Relaxed structures from a DFT study of these cases:
- the reaction MoCl5 → MoCl4* + Cl* (with one of the surface's O pulled off it and onto the Mo in the product's settled form, so that the unit has no bond to the surface) on amorphous Al2O3 with 7.2 OH per nm²
- the reaction O-H* + MoCl5 → O-MoCl4* + HCl on amorphous Al2O3 with 7.2 OH per nm²
- MoCl5 adsorbed on amorphous Al2O3 with 7.2 OH per nm²

They can include metastable forms and reference structures, such as a clean host or a free molecule. Learned potentials proposed many of the starting structures, and made any amorphous part.

A slab (Al36Cl5H14MoO61, net moment 1 μB), relaxed in r2SCAN+rVV10 with the first 52 atoms held:
117
Lattice="10.3634 0 0 -0.0736 10.699 0 0 0 30" pbc="T T F"
H 0.559 4.656 6
H 9.607 0.713 6.198
H 5.632 10.403 6.731
O 0.467 5.129 6.828
O 9.748 10.666 6.761
H 9.216 6.821 7.071
O 5.081 10.394 7.52
H 5.85 3.325 7.611
H 1.074 0.032 7.696
O 8.667 6.339 7.703
O 9.895 2.857 7.856
O 7.309 9.059 7.923
O 7.394 1.112 8.008
O 5.21 2.731 8.013
O 2.407 3.369 8.13
Al 9.449 4.684 8.081
Al 1.776 5.05 8.104
O 2.843 6.349 8.106
Al 8.641 10.293 8.097
O 1.708 0.529 8.281
Al 1.059 2.227 8.485
Al 5.694 1.061 8.626
O 7.882 4.029 8.639
O 9.609 8.793 8.656
Al 8.473 2.212 8.85
Al 5.698 9.097 8.78
Al 8.071 7.672 8.858
O 3.776 9.044 9.201
Al 3.864 3.176 9.336
O 0.419 4.942 9.326
O 9.387 0.712 9.424
Al 3.141 7.388 9.432
O 4.031 1.361 9.509
O 6.329 7.542 9.528
Al 2.936 10.63 9.5
O 5.972 10.427 9.972
Al 6.879 4.149 10.114
O 0.801 2.328 10.245
O 5.134 4.168 10.174
Al 10.305 8.272 10.16
O 1.593 7.613 10.329
O 9.011 7.104 10.36
O 7.605 2.534 10.503
O 2.728 4.054 10.619
Al 0.226 0.58 10.739
O 4.096 6.629 10.674
Al 0.954 4.024 10.782
O 1.936 10.629 10.955
O 7.274 5.504 11.122
Al 5.875 6.843 11.183
O 9.971 9.604 11.252
Al 4.009 4.947 11.604
Al 5.879 10.061 11.629
Al 8.887 5.941 11.725
O 10.044 4.545 11.95
Al 8.07 1.854 12.068
Al 1.979 7.266 12.086
O 9.765 1.329 12.224
O 6.388 8.427 12.189
O 6.919 0.563 12.495
O 2.472 5.649 12.558
O 5.235 5.975 12.625
O 0.262 7.424 12.649
O 4.5 3.569 12.732
Al 2.551 10.4 12.71
O 4.45 10.484 12.658
Al 10.091 9.122 12.898
O 7.625 3.14 13.143
O 2.723 8.539 13.098
O 2.363 1.395 13.362
O 8.596 5.94 13.531
O 0.866 10.236 13.522
Al 6.017 3.445 13.718
Al 0.399 1.21 13.771
Al 3.527 2.584 13.849
Al 9.634 4.37 13.834
Al 5.703 0.45 13.858
Al 7.059 8.47 13.892
O 8.802 8.629 13.949
O 0.314 2.932 14.316
Al 2.252 5.311 14.298
Al 5.116 6.167 14.33
O 5.163 1.971 14.432
Al 9.917 7.018 14.445
O 0.545 5.521 14.525
H 1.226 3.245 14.672
O 6.64 10.007 14.745
O 2.668 3.733 14.802
O 3.453 6.56 14.849
O 9.347 0.97 14.939
O 5.986 4.731 14.914
O 6.454 7.166 14.861
Al 2.713 8.214 14.945
O 0.903 8.103 15.172
O 8.6 4.111 15.326
Al 7.578 5.626 15.35
O 3.644 9.685 15.49
Al 8.06 10.616 15.695
Al 9.049 2.513 15.941
O 8.9 6.767 15.942
H 0.592 8.656 15.909
O 7.533 1.479 16.393
H 8.673 7.623 16.368
Cl 1.466 0.378 16.733
O 8.716 9.359 16.696
H 6.763 1.605 16.961
O 7.059 5.434 17.239
Mo 3.594 10.239 17.246
Cl 4.406 1.738 17.321
O 9.871 2.819 17.401
H 6.365 4.785 17.408
Cl 2.775 7.887 17.403
H 8.834 9.533 17.632
H 0.162 2.237 17.786
H 7.821 5.213 17.792
Cl 5.735 9.539 17.82
Cl 2.925 10.221 19.439

A slab (Al36Cl5H14MoO61, net moment 1 μB), relaxed in r2SCAN+rVV10 with the first 52 atoms held:
117
Lattice="10.3634 0 0 -0.0736 10.699 0 0 0 30" pbc="T T F"
H 0.559 4.656 6
H 9.607 0.713 6.198
H 5.632 10.403 6.731
O 0.467 5.129 6.828
O 9.748 10.666 6.761
H 9.216 6.821 7.071
O 5.081 10.394 7.52
H 5.85 3.325 7.611
H 1.074 0.032 7.696
O 8.667 6.339 7.703
O 9.895 2.857 7.856
O 7.309 9.059 7.923
O 7.394 1.112 8.008
O 5.21 2.731 8.013
O 2.407 3.369 8.13
Al 9.449 4.684 8.081
Al 1.776 5.05 8.104
O 2.843 6.349 8.106
Al 8.641 10.293 8.097
O 1.708 0.529 8.281
Al 1.059 2.227 8.485
Al 5.694 1.061 8.626
O 7.882 4.029 8.639
O 9.609 8.793 8.656
Al 8.473 2.212 8.85
Al 5.698 9.097 8.78
Al 8.071 7.672 8.858
O 3.776 9.044 9.201
Al 3.864 3.176 9.336
O 0.419 4.942 9.326
O 9.387 0.712 9.424
Al 3.141 7.388 9.432
O 4.031 1.361 9.509
O 6.329 7.542 9.528
Al 2.936 10.63 9.5
O 5.972 10.427 9.972
Al 6.879 4.149 10.114
O 0.801 2.328 10.245
O 5.134 4.168 10.174
Al 10.305 8.272 10.16
O 1.593 7.613 10.329
O 9.011 7.104 10.36
O 7.605 2.534 10.503
O 2.728 4.054 10.619
Al 0.226 0.58 10.739
O 4.096 6.629 10.674
Al 0.954 4.024 10.782
O 1.936 10.629 10.955
O 7.274 5.504 11.122
Al 5.875 6.843 11.183
O 9.971 9.604 11.252
Al 4.009 4.947 11.604
Al 5.884 10.114 11.639
Al 8.889 5.929 11.702
O 10.063 4.552 11.955
Al 8.012 1.817 12.093
Al 1.996 7.269 12.08
O 9.742 1.323 12.218
O 6.377 8.449 12.196
O 4.387 10.534 12.5
O 6.877 0.553 12.574
O 2.491 5.659 12.581
O 5.235 5.975 12.619
O 0.29 7.434 12.677
Al 2.55 10.417 12.68
O 4.51 3.572 12.776
Al 10.098 9.13 12.894
O 2.737 8.547 13.053
O 7.62 3.122 13.176
O 2.315 1.428 13.334
O 8.624 5.929 13.51
O 0.88 10.229 13.535
Al 0.389 1.207 13.734
Al 6.009 3.336 13.789
Al 9.692 4.37 13.819
Al 3.496 2.59 13.851
Al 7.079 8.514 13.881
Al 5.381 0.239 14.022
O 8.83 8.608 13.952
O 0.321 2.925 14.33
Al 2.28 5.363 14.324
Al 5.145 6.146 14.32
O 5.073 1.902 14.494
O 0.562 5.525 14.542
Al 9.974 7.053 14.465
H 1.25 3.253 14.663
O 2.649 3.756 14.816
O 6.496 7.152 14.808
O 6.641 10.001 14.784
O 9.378 0.948 14.94
O 6.053 4.723 14.917
O 3.509 6.599 14.888
Al 2.851 8.355 14.889
O 3.937 9.902 14.924
Al 7.654 5.637 15.099
O 1.028 8.052 15.218
O 8.657 4.139 15.335
Al 8.041 10.659 15.7
Al 9.13 2.521 15.901
O 8.869 6.752 15.934
H 4.032 10.149 15.863
H 0.826 8.261 16.144
H 8.586 7.6 16.346
O 7.593 1.559 16.406
O 3.089 8.376 16.784
O 8.48 9.378 16.77
Cl 1.687 0.184 16.852
H 6.993 1.721 17.135
H 3.492 7.554 17.087
O 10.092 2.526 17.317
H 9.122 9.511 17.473
H 0.287 3.264 17.556
Cl 4.77 0.004 17.947
Mo 2.667 9.574 18.442
Cl 0.685 8.333 18.65
Cl 3.849 7.892 19.502
Cl 2.323 0.14 20.227

A slab (Al36Cl5H14MoO61, net moment 1 μB), relaxed in r2SCAN+rVV10 with the first 52 atoms held:
117
Lattice="10.3634 0 0 -0.0736 10.699 0 0 0 30" pbc="T T F"
H 0.559 4.656 6
H 9.607 0.713 6.198
H 5.632 10.403 6.731
O 0.467 5.129 6.828
O 9.748 10.666 6.761
H 9.216 6.821 7.071
O 5.081 10.394 7.52
H 5.85 3.325 7.611
H 1.074 0.032 7.696
O 8.667 6.339 7.703
O 9.895 2.857 7.856
O 7.309 9.059 7.923
O 7.394 1.112 8.008
O 5.21 2.731 8.013
O 2.407 3.369 8.13
Al 9.449 4.684 8.081
Al 1.776 5.05 8.104
O 2.843 6.349 8.106
Al 8.641 10.293 8.097
O 1.708 0.529 8.281
Al 1.059 2.227 8.485
Al 5.694 1.061 8.626
O 7.882 4.029 8.639
O 9.609 8.793 8.656
Al 8.473 2.212 8.85
Al 5.698 9.097 8.78
Al 8.071 7.672 8.858
O 3.776 9.044 9.201
Al 3.864 3.176 9.336
O 0.419 4.942 9.326
O 9.387 0.712 9.424
Al 3.141 7.388 9.432
O 4.031 1.361 9.509
O 6.329 7.542 9.528
Al 2.936 10.63 9.5
O 5.972 10.427 9.972
Al 6.879 4.149 10.114
O 0.801 2.328 10.245
O 5.134 4.168 10.174
Al 10.305 8.272 10.16
O 1.593 7.613 10.329
O 9.011 7.104 10.36
O 7.605 2.534 10.503
O 2.728 4.054 10.619
Al 0.226 0.58 10.739
O 4.096 6.629 10.674
Al 0.954 4.024 10.782
O 1.936 10.629 10.955
O 7.274 5.504 11.122
Al 5.875 6.843 11.183
O 9.971 9.604 11.252
Al 4.009 4.947 11.604
Al 5.884 10.114 11.639
Al 8.889 5.929 11.702
O 10.062 4.553 11.954
Al 8.013 1.817 12.093
Al 1.996 7.27 12.08
O 9.742 1.322 12.218
O 6.377 8.449 12.197
O 4.387 10.533 12.5
O 6.877 0.553 12.575
O 2.491 5.66 12.581
O 5.235 5.975 12.619
O 0.29 7.434 12.677
Al 2.55 10.417 12.68
O 4.512 3.571 12.775
Al 10.098 9.13 12.894
O 2.737 8.547 13.053
O 7.622 3.122 13.177
O 2.316 1.428 13.334
O 8.624 5.929 13.51
O 0.879 10.229 13.536
Al 0.389 1.207 13.734
Al 3.497 2.59 13.85
Al 6.01 3.336 13.788
Al 9.69 4.368 13.819
Al 7.079 8.513 13.881
Al 5.381 0.239 14.022
O 8.829 8.608 13.952
O 0.322 2.925 14.327
Al 2.279 5.363 14.324
Al 5.144 6.145 14.321
O 5.074 1.902 14.493
O 0.561 5.523 14.542
Al 9.973 7.051 14.464
H 1.25 3.253 14.66
O 2.651 3.757 14.814
O 6.496 7.152 14.808
O 6.64 10 14.785
O 9.378 0.949 14.943
O 6.053 4.723 14.917
O 3.509 6.599 14.889
Al 2.851 8.355 14.889
O 3.936 9.903 14.925
Al 7.654 5.637 15.099
O 1.028 8.049 15.217
O 8.656 4.139 15.337
Al 8.04 10.658 15.7
Al 9.127 2.521 15.904
O 8.869 6.752 15.934
H 4.032 10.148 15.865
H 0.828 8.253 16.145
H 8.585 7.601 16.345
O 7.591 1.557 16.406
O 3.088 8.376 16.784
O 8.478 9.376 16.769
Cl 1.666 0.169 16.855
H 6.985 1.721 17.131
H 3.494 7.555 17.089
O 10.094 2.529 17.317
H 9.119 9.507 17.473
H 0.269 3.279 17.564
Cl 4.751 0.013 17.947
Mo 2.655 9.568 18.443
Cl 0.686 8.307 18.647
Cl 3.851 7.896 19.505
Cl 2.301 0.128 20.23

A slab (Al36Cl5H14MoO61, net moment 1 μB), relaxed in r2SCAN+rVV10 with the first 52 atoms held:
117
Lattice="10.3634 0 0 -0.0736 10.699 0 0 0 30" pbc="T T F"
H 0.559 4.656 6
H 9.607 0.713 6.198
H 5.632 10.403 6.731
O 0.467 5.129 6.828
O 9.748 10.666 6.761
H 9.216 6.821 7.071
O 5.081 10.394 7.52
H 5.85 3.325 7.611
H 1.074 0.032 7.696
O 8.667 6.339 7.703
O 9.895 2.857 7.856
O 7.309 9.059 7.923
O 7.394 1.112 8.008
O 5.21 2.731 8.013
O 2.407 3.369 8.13
Al 9.449 4.684 8.081
Al 1.776 5.05 8.104
O 2.843 6.349 8.106
Al 8.641 10.293 8.097
O 1.708 0.529 8.281
Al 1.059 2.227 8.485
Al 5.694 1.061 8.626
O 7.882 4.029 8.639
O 9.609 8.793 8.656
Al 8.473 2.212 8.85
Al 5.698 9.097 8.78
Al 8.071 7.672 8.858
O 3.776 9.044 9.201
Al 3.864 3.176 9.336
O 0.419 4.942 9.326
O 9.387 0.712 9.424
Al 3.141 7.388 9.432
O 4.031 1.361 9.509
O 6.329 7.542 9.528
Al 2.936 10.63 9.5
O 5.972 10.427 9.972
Al 6.879 4.149 10.114
O 0.801 2.328 10.245
O 5.134 4.168 10.174
Al 10.305 8.272 10.16
O 1.593 7.613 10.329
O 9.011 7.104 10.36
O 7.605 2.534 10.503
O 2.728 4.054 10.619
Al 0.226 0.58 10.739
O 4.096 6.629 10.674
Al 0.954 4.024 10.782
O 1.936 10.629 10.955
O 7.274 5.504 11.122
Al 5.875 6.843 11.183
O 9.971 9.604 11.252
Al 4.009 4.947 11.604
Al 5.878 10.067 11.632
Al 8.888 5.941 11.728
O 10.039 4.545 11.945
Al 8.073 1.86 12.069
Al 1.976 7.258 12.08
O 9.763 1.324 12.224
O 6.385 8.434 12.192
O 6.918 0.572 12.497
O 2.469 5.642 12.556
O 5.237 5.971 12.617
O 0.262 7.418 12.645
O 4.509 3.566 12.736
Al 2.551 10.401 12.712
O 4.454 10.485 12.675
Al 10.094 9.116 12.896
O 2.724 8.535 13.085
O 7.645 3.148 13.153
O 2.371 1.388 13.378
O 8.591 5.936 13.536
O 0.864 10.235 13.527
Al 6.029 3.449 13.724
Al 0.389 1.21 13.772
Al 9.61 4.364 13.838
Al 5.714 0.457 13.867
Al 3.536 2.581 13.857
Al 7.062 8.482 13.894
O 8.804 8.619 13.94
O 0.314 2.938 14.284
Al 2.244 5.296 14.296
Al 5.122 6.17 14.318
O 5.176 1.977 14.445
Al 9.911 7.011 14.447
O 0.539 5.515 14.523
H 1.214 3.246 14.66
O 2.674 3.727 14.808
O 3.456 6.543 14.835
O 6.657 10.023 14.762
O 5.992 4.739 14.914
O 6.443 7.182 14.855
Al 2.711 8.183 14.915
O 9.352 0.984 14.955
O 0.913 8.086 15.171
O 8.599 4.121 15.361
Al 7.574 5.631 15.383
O 3.649 9.594 15.535
Al 8.068 10.639 15.721
H 0.623 8.691 15.877
Al 9.068 2.529 15.983
O 8.891 6.785 15.95
H 8.694 7.66 16.358
O 7.566 1.492 16.452
O 8.707 9.363 16.709
Cl 1.442 0.177 16.828
H 6.808 1.633 17.033
O 6.905 5.568 17.224
Cl 4.408 1.572 17.342
Mo 3.608 10.075 17.312
O 10.035 2.769 17.354
H 5.972 5.373 17.372
Cl 2.788 7.739 17.446
H 9.16 9.603 17.521
H 0.328 2.149 17.669
H 7.177 6.251 17.848
Cl 5.756 9.361 17.849
Cl 2.967 10.076 19.511

A slab (Al36Cl5H14MoO61, net moment 1 μB), relaxed in r2SCAN+rVV10 with the first 52 atoms held:
117
Lattice="10.3634 0 0 -0.0736 10.699 0 0 0 30" pbc="T T F"
H 0.559 4.656 6
H 9.607 0.713 6.198
H 5.632 10.403 6.731
O 0.467 5.129 6.828
O 9.748 10.666 6.761
H 9.216 6.821 7.071
O 5.081 10.394 7.52
H 5.85 3.325 7.611
H 1.074 0.032 7.696
O 8.667 6.339 7.703
O 9.895 2.857 7.856
O 7.309 9.059 7.923
O 7.394 1.112 8.008
O 5.21 2.731 8.013
O 2.407 3.369 8.13
Al 9.449 4.684 8.081
Al 1.776 5.05 8.104
O 2.843 6.349 8.106
Al 8.641 10.293 8.097
O 1.708 0.529 8.281
Al 1.059 2.227 8.485
Al 5.694 1.061 8.626
O 7.882 4.029 8.639
O 9.609 8.793 8.656
Al 8.473 2.212 8.85
Al 5.698 9.097 8.78
Al 8.071 7.672 8.858
O 3.776 9.044 9.201
Al 3.864 3.176 9.336
O 0.419 4.942 9.326
O 9.387 0.712 9.424
Al 3.141 7.388 9.432
O 4.031 1.361 9.509
O 6.329 7.542 9.528
Al 2.936 10.63 9.5
O 5.972 10.427 9.972
Al 6.879 4.149 10.114
O 0.801 2.328 10.245
O 5.134 4.168 10.174
Al 10.305 8.272 10.16
O 1.593 7.613 10.329
O 9.011 7.104 10.36
O 7.605 2.534 10.503
O 2.728 4.054 10.619
Al 0.226 0.58 10.739
O 4.096 6.629 10.674
Al 0.954 4.024 10.782
O 1.936 10.629 10.955
O 7.274 5.504 11.122
Al 5.875 6.843 11.183
O 9.971 9.604 11.252
Al 4.009 4.947 11.604
Al 5.885 10.113 11.638
Al 8.889 5.928 11.702
O 10.063 4.554 11.953
Al 8.013 1.817 12.092
Al 1.997 7.269 12.08
O 9.742 1.32 12.222
O 6.378 8.449 12.198
O 4.388 10.532 12.503
O 6.878 0.552 12.575
O 2.495 5.661 12.583
O 5.236 5.976 12.619
O 0.292 7.439 12.678
Al 2.551 10.417 12.676
O 4.518 3.568 12.771
Al 10.1 9.134 12.894
O 2.74 8.548 13.052
O 7.621 3.121 13.173
O 2.322 1.425 13.336
O 8.625 5.933 13.509
O 0.883 10.231 13.536
Al 0.396 1.211 13.736
Al 3.501 2.591 13.848
Al 6.012 3.336 13.788
Al 9.697 4.373 13.821
Al 7.083 8.514 13.883
Al 5.389 0.24 14.019
O 8.833 8.613 13.955
O 0.329 2.93 14.322
Al 2.281 5.36 14.328
Al 5.147 6.146 14.321
O 5.077 1.901 14.496
O 0.564 5.53 14.535
Al 9.976 7.054 14.463
H 1.249 3.255 14.674
O 2.662 3.758 14.811
O 6.498 7.154 14.81
O 6.65 10.005 14.786
O 6.055 4.723 14.917
O 3.512 6.601 14.892
Al 2.856 8.352 14.883
O 3.959 9.88 14.934
O 9.404 0.951 14.966
Al 7.658 5.636 15.1
O 1.034 8.054 15.22
O 8.658 4.14 15.329
Al 8.047 10.668 15.699
Al 9.146 2.537 15.915
O 8.871 6.756 15.931
H 4.079 10.106 15.874
H 0.834 8.254 16.148
H 8.581 7.601 16.342
O 7.595 1.569 16.397
O 3.087 8.358 16.798
O 8.476 9.389 16.778
Cl 1.715 0.17 16.862
H 6.949 1.75 17.082
H 3.45 7.508 17.077
O 10.124 2.743 17.297
H 9.133 9.501 17.471
H 0.165 2.03 17.787
Cl 4.765 10.615 17.965
Mo 2.713 9.542 18.46
Cl 0.686 8.391 18.707
Cl 3.792 7.82 19.537
Cl 2.438 0.181 20.214

A slab (Al36Cl5H14MoO61, net moment 1 μB), relaxed in r2SCAN+rVV10 with the first 52 atoms held:
117
Lattice="10.3634 0 0 -0.0736 10.699 0 0 0 30" pbc="T T F"
H 0.559 4.656 6
H 9.607 0.713 6.198
H 5.632 10.403 6.731
O 0.467 5.129 6.828
O 9.748 10.666 6.761
H 9.216 6.821 7.071
O 5.081 10.394 7.52
H 5.85 3.325 7.611
H 1.074 0.032 7.696
O 8.667 6.339 7.703
O 9.895 2.857 7.856
O 7.309 9.059 7.923
O 7.394 1.112 8.008
O 5.21 2.731 8.013
O 2.407 3.369 8.13
Al 9.449 4.684 8.081
Al 1.776 5.05 8.104
O 2.843 6.349 8.106
Al 8.641 10.293 8.097
O 1.708 0.529 8.281
Al 1.059 2.227 8.485
Al 5.694 1.061 8.626
O 7.882 4.029 8.639
O 9.609 8.793 8.656
Al 8.473 2.212 8.85
Al 5.698 9.097 8.78
Al 8.071 7.672 8.858
O 3.776 9.044 9.201
Al 3.864 3.176 9.336
O 0.419 4.942 9.326
O 9.387 0.712 9.424
Al 3.141 7.388 9.432
O 4.031 1.361 9.509
O 6.329 7.542 9.528
Al 2.936 10.63 9.5
O 5.972 10.427 9.972
Al 6.879 4.149 10.114
O 0.801 2.328 10.245
O 5.134 4.168 10.174
Al 10.305 8.272 10.16
O 1.593 7.613 10.329
O 9.011 7.104 10.36
O 7.605 2.534 10.503
O 2.728 4.054 10.619
Al 0.226 0.58 10.739
O 4.096 6.629 10.674
Al 0.954 4.024 10.782
O 1.936 10.629 10.955
O 7.274 5.504 11.122
Al 5.875 6.843 11.183
O 9.971 9.604 11.252
Al 4.009 4.947 11.604
Al 5.879 10.073 11.634
Al 8.889 5.94 11.727
O 10.034 4.541 11.942
Al 8.08 1.864 12.069
Al 1.974 7.253 12.076
O 9.767 1.324 12.222
O 6.387 8.439 12.191
O 6.919 0.581 12.499
O 2.466 5.638 12.555
O 5.235 5.971 12.617
O 0.261 7.419 12.645
O 4.518 3.564 12.736
Al 2.554 10.401 12.708
O 4.458 10.488 12.685
Al 10.097 9.118 12.898
O 2.726 8.531 13.076
O 7.665 3.154 13.163
O 2.373 1.391 13.374
O 8.586 5.938 13.531
O 0.873 10.235 13.523
Al 6.039 3.45 13.727
Al 0.4 1.212 13.764
Al 9.582 4.36 13.841
Al 5.723 0.46 13.876
Al 3.541 2.582 13.858
Al 7.063 8.485 13.894
O 8.805 8.63 13.943
O 0.298 2.939 14.287
Al 2.234 5.287 14.294
Al 5.12 6.166 14.318
Al 9.907 7.005 14.442
O 5.182 1.98 14.454
O 0.529 5.507 14.518
H 1.196 3.249 14.664
O 2.669 3.72 14.806
O 3.45 6.531 14.833
O 6.435 7.188 14.85
O 6.668 10.028 14.767
O 5.994 4.738 14.916
Al 2.703 8.165 14.895
O 9.378 0.972 14.951
O 0.91 8.084 15.165
O 8.584 4.121 15.391
Al 7.561 5.641 15.419
O 3.681 9.508 15.564
Al 8.104 10.62 15.713
O 8.891 6.786 15.94
H 0.622 8.649 15.902
Al 9.097 2.522 15.983
H 8.717 7.648 16.382
O 7.616 1.465 16.472
O 8.75 9.351 16.704
Cl 1.549 0.164 16.877
H 6.853 1.593 17.05
O 6.787 5.762 17.227
O 10.101 2.76 17.326
Cl 4.579 1.397 17.408
H 5.977 5.252 17.352
Mo 3.654 9.938 17.355
H 6.589 6.668 17.526
Cl 2.725 7.664 17.477
H 9.024 9.564 17.6
H 0.377 2.13 17.654
Cl 5.786 9.065 17.841
Cl 3.051 9.968 19.559

A slab (Al36H14O61), relaxed in r2SCAN+rVV10 with the first 52 atoms held:
111
Lattice="10.3634 0 0 -0.0736 10.699 0 0 0 30" pbc="T T F"
H 0.559 4.656 6
H 9.607 0.713 6.198
H 5.632 10.403 6.731
O 0.467 5.129 6.828
O 9.748 10.666 6.761
H 9.216 6.821 7.071
O 5.081 10.394 7.52
H 5.85 3.325 7.611
H 1.074 0.032 7.696
O 8.667 6.339 7.703
O 9.895 2.857 7.856
O 7.309 9.059 7.923
O 7.394 1.112 8.008
O 5.21 2.731 8.013
O 2.407 3.369 8.13
Al 9.449 4.684 8.081
Al 1.776 5.05 8.104
O 2.843 6.349 8.106
Al 8.641 10.293 8.097
O 1.708 0.529 8.281
Al 1.059 2.227 8.485
Al 5.694 1.061 8.626
O 7.882 4.029 8.639
O 9.609 8.793 8.656
Al 8.473 2.212 8.85
Al 5.698 9.097 8.78
Al 8.071 7.672 8.858
O 3.776 9.044 9.201
Al 3.864 3.176 9.336
O 0.419 4.942 9.326
O 9.387 0.712 9.424
Al 3.141 7.388 9.432
O 4.031 1.361 9.509
O 6.329 7.542 9.528
Al 2.936 10.63 9.5
O 5.972 10.427 9.972
Al 6.879 4.149 10.114
O 0.801 2.328 10.245
O 5.134 4.168 10.174
Al 10.305 8.272 10.16
O 1.593 7.613 10.329
O 9.011 7.104 10.36
O 7.605 2.534 10.503
O 2.728 4.054 10.619
Al 0.226 0.58 10.739
O 4.096 6.629 10.674
Al 0.954 4.024 10.782
O 1.936 10.629 10.955
O 7.274 5.504 11.122
Al 5.875 6.843 11.183
O 9.971 9.604 11.252
Al 4.009 4.947 11.604
Al 8.873 5.941 11.722
Al 5.969 10.14 11.685
O 10.081 4.583 11.975
Al 1.966 7.241 12.045
Al 8.1 1.771 12.051
O 9.858 1.379 12.218
O 6.349 8.397 12.193
O 7.33 0.286 12.399
O 2.488 5.653 12.592
O 5.226 5.946 12.616
O 4.47 10.57 12.612
O 0.286 7.483 12.719
Al 2.587 10.413 12.656
O 4.517 3.516 12.766
O 2.777 8.54 12.893
Al 10.066 9.182 12.896
O 7.594 2.982 13.198
O 2.34 1.422 13.352
O 8.655 5.975 13.543
O 0.917 10.211 13.544
Al 0.468 1.225 13.717
Al 6.003 3.276 13.771
Al 9.749 4.444 13.843
Al 7.057 8.515 13.848
Al 3.511 2.586 13.872
O 8.821 8.725 14.032
O 0.348 2.952 14.349
Al 2.324 5.369 14.343
Al 5.175 6.135 14.315
Al 5.02 0.045 14.363
Al 10.014 7.094 14.49
O 5.042 1.839 14.58
O 0.618 5.583 14.58
H 1.255 3.272 14.718
Al 2.865 8.351 14.671
O 6.529 9.995 14.738
O 2.698 3.77 14.843
O 6.521 7.143 14.813
O 9.494 0.914 14.947
O 6.036 4.677 14.89
O 3.524 6.649 14.882
O 3.695 9.785 15.106
O 8.687 4.151 15.302
Al 7.648 5.652 15.257
O 1.137 8.106 15.284
Al 8.037 10.642 15.492
H 0.811 8.898 15.732
Al 9.124 2.508 15.809
O 8.958 6.821 15.949
H 6.615 1.828 16.133
O 7.531 1.543 16.218
H 8.664 7.668 16.346
O 8.523 9.483 16.712
H 6.533 4.667 17.244
O 7.142 5.414 17.183
O 9.945 2.699 17.308
H 7.956 5.157 17.639
H 8.323 9.671 17.63
H 10.289 1.955 17.797

A slab (Al36H14O61), relaxed in r2SCAN+rVV10 with the first 52 atoms held:
111
Lattice="10.3634 0 0 -0.0736 10.699 0 0 0 30" pbc="T T F"
H 0.559 4.656 6
H 9.607 0.713 6.198
H 5.632 10.403 6.731
O 0.467 5.129 6.828
O 9.748 10.666 6.761
H 9.216 6.821 7.071
O 5.081 10.394 7.52
H 5.85 3.325 7.611
H 1.074 0.032 7.696
O 8.667 6.339 7.703
O 9.895 2.857 7.856
O 7.309 9.059 7.923
O 7.394 1.112 8.008
O 5.21 2.731 8.013
O 2.407 3.369 8.13
Al 9.449 4.684 8.081
Al 1.776 5.05 8.104
O 2.843 6.349 8.106
Al 8.641 10.293 8.097
O 1.708 0.529 8.281
Al 1.059 2.227 8.485
Al 5.694 1.061 8.626
O 7.882 4.029 8.639
O 9.609 8.793 8.656
Al 8.473 2.212 8.85
Al 5.698 9.097 8.78
Al 8.071 7.672 8.858
O 3.776 9.044 9.201
Al 3.864 3.176 9.336
O 0.419 4.942 9.326
O 9.387 0.712 9.424
Al 3.141 7.388 9.432
O 4.031 1.361 9.509
O 6.329 7.542 9.528
Al 2.936 10.63 9.5
O 5.972 10.427 9.972
Al 6.879 4.149 10.114
O 0.801 2.328 10.245
O 5.134 4.168 10.174
Al 10.305 8.272 10.16
O 1.593 7.613 10.329
O 9.011 7.104 10.36
O 7.605 2.534 10.503
O 2.728 4.054 10.619
Al 0.226 0.58 10.739
O 4.096 6.629 10.674
Al 0.954 4.024 10.782
O 1.936 10.629 10.955
O 7.274 5.504 11.122
Al 5.875 6.843 11.183
O 9.971 9.604 11.252
Al 4.009 4.947 11.604
Al 8.875 5.94 11.725
Al 5.958 10.144 11.686
O 10.081 4.579 11.979
Al 1.965 7.238 12.041
Al 8.09 1.778 12.06
O 9.849 1.376 12.213
O 6.345 8.404 12.195
O 7.306 0.299 12.411
O 2.488 5.651 12.59
O 5.226 5.951 12.609
O 4.46 10.564 12.62
O 0.284 7.467 12.705
Al 2.58 10.412 12.657
O 4.519 3.53 12.785
O 2.771 8.537 12.892
Al 10.062 9.168 12.889
O 7.598 2.994 13.213
O 2.317 1.42 13.343
O 8.649 5.959 13.551
O 0.902 10.202 13.559
Al 0.442 1.216 13.718
Al 6.002 3.247 13.817
Al 9.731 4.435 13.849
Al 7.059 8.525 13.848
Al 3.498 2.578 13.858
O 8.824 8.678 14.01
Al 2.318 5.361 14.334
Al 5.184 6.131 14.301
Al 5.02 0.046 14.374
O 0.331 2.943 14.361
Al 10.003 7.087 14.482
O 5.008 1.829 14.568
O 0.614 5.58 14.585
H 1.256 3.263 14.705
Al 2.876 8.334 14.666
O 2.669 3.756 14.837
O 6.516 7.151 14.813
O 6.537 9.997 14.761
O 9.442 0.919 14.926
O 6.037 4.68 14.903
O 3.529 6.63 14.887
O 3.709 9.761 15.114
O 8.705 4.164 15.346
Al 7.652 5.645 15.275
O 1.141 8.109 15.275
Al 7.998 10.685 15.549
H 0.829 8.979 15.561
Al 9.177 2.518 15.831
O 8.952 6.837 15.96
O 7.576 1.603 16.247
H 8.671 7.707 16.318
O 8.417 9.494 16.764
H 6.899 1.825 16.884
H 6.057 5.276 17.176
O 6.982 5.551 17.164
O 10.098 2.444 17.284
H 8.976 9.798 17.482
H 0.171 3.232 17.603
H 7.069 6.364 17.675
